Relaxed crystal structures

LuV2Ga4 (I4/mmm), relaxed in r2SCAN:
{"group": "I4/mmm", "cell": {"a": 6.518, "c": 5.18}, "sites": [["Lu", "2a", 0, 0, 0], ["V", "4d", 0, 0.5, 0.25], ["Ga", "8h", 0.3031, 0.3031, 0]]}

LuMgGa (P-62m), relaxed in r2SCAN:
{"group": "P-62m", "cell": {"a": 7.113, "c": 4.354}, "sites": [["Lu", "3f", 0.5715, 0, 0], ["Mg", "3g", 0.2437, 0, 0.5], ["Ga", "2d", "1/3", "2/3", 0.5], ["Ga", "1a", 0, 0, 0]]}

Lu2MgGa2 (P4/mbm), relaxed in r2SCAN:
{"group": "P4/mbm", "cell": {"a": 7.19, "c": 4.188}, "sites": [["Lu", "4h", 0.1719, 0.6719, 0.5], ["Mg", "2a", 0, 0, 0], ["Ga", "4g", 0.3739, 0.8739, 0]]}

LiLu3Mg2Ga3 (Amm2), relaxed in r2SCAN:
{"group": "Amm2", "cell": {"a": 4.368, "b": 12.284, "c": 6.935}, "sites": [["Lu", "2a", 0, 0, 0.572], ["Lu", "4d", 0, 0.2849, 0.7211], ["Li", "2b", 0.5, 0, 0.2482], ["Mg", "4e", 0.5, 0.1196, 0.8944], ["Ga", "4e", 0.5, 0.3358, 0.0023], ["Ga", "2a", 0, 0, 0.0227]]}

CaLu3Mg2Ga3 (Amm2), relaxed in r2SCAN:
{"group": "Amm2", "cell": {"a": 4.454, "b": 12.206, "c": 7.529}, "sites": [["Lu", "2a", 0, 0, 0.567], ["Lu", "4d", 0, 0.281, 0.7018], ["Ca", "2b", 0.5, 0, 0.2219], ["Mg", "4e", 0.5, 0.122, 0.8525], ["Ga", "4e", 0.5, 0.3279, -0.0021], ["Ga", "2a", 0, 0, 0.9598]]}

Lu3Mg2ZnGa3 (Amm2), relaxed in r2SCAN:
{"group": "Amm2", "cell": {"a": 4.306, "b": 12.275, "c": 6.886}, "sites": [["Lu", "2a", 0, 0, 0.573], ["Lu", "4d", 0, 0.2845, 0.7272], ["Zn", "2b", 0.5, 0, 0.2623], ["Mg", "4e", 0.5, 0.1206, 0.9004], ["Ga", "4e", 0.5, 0.3361, 0.0085], ["Ga", "2a", 0, 0, 0.0307]]}

LuZnGa (P63mc), relaxed in r2SCAN:
{"group": "P6_3mc", "cell": {"a": 4.324, "c": 6.932}, "sites": [["Lu", "2a", 0, 0, 0.25], ["Zn", "2b", "1/3", "2/3", 0.0417], ["Ga", "2b", "1/3", "2/3", 0.4651]]}

LuScBe2Ga2 (P3m1), relaxed in r2SCAN:
{"group": "P3m1", "cell": {"a": 4.081, "c": 6.713}, "sites": [["Lu", "1a", 0, 0, 0.25], ["Sc", "1a", 0, 0, 0.7502], ["Be", "1b", "1/3", "2/3", 0.0291], ["Be", "1c", "2/3", "1/3", 0.5548], ["Ga", "1b", "1/3", "2/3", 0.4877], ["Ga", "1c", "2/3", "1/3", 0.9654]]}

LuScBe2Ga2 (P-6m2), relaxed in r2SCAN:
{"group": "P-6m2", "cell": {"a": 4.073, "c": 6.746}, "sites": [["Lu", "1a", 0, 0, 0], ["Sc", "1b", 0, 0, 0.5], ["Ga", "2h", "1/3", "2/3", 0.2459], ["Be", "2i", "2/3", "1/3", 0.305]]}
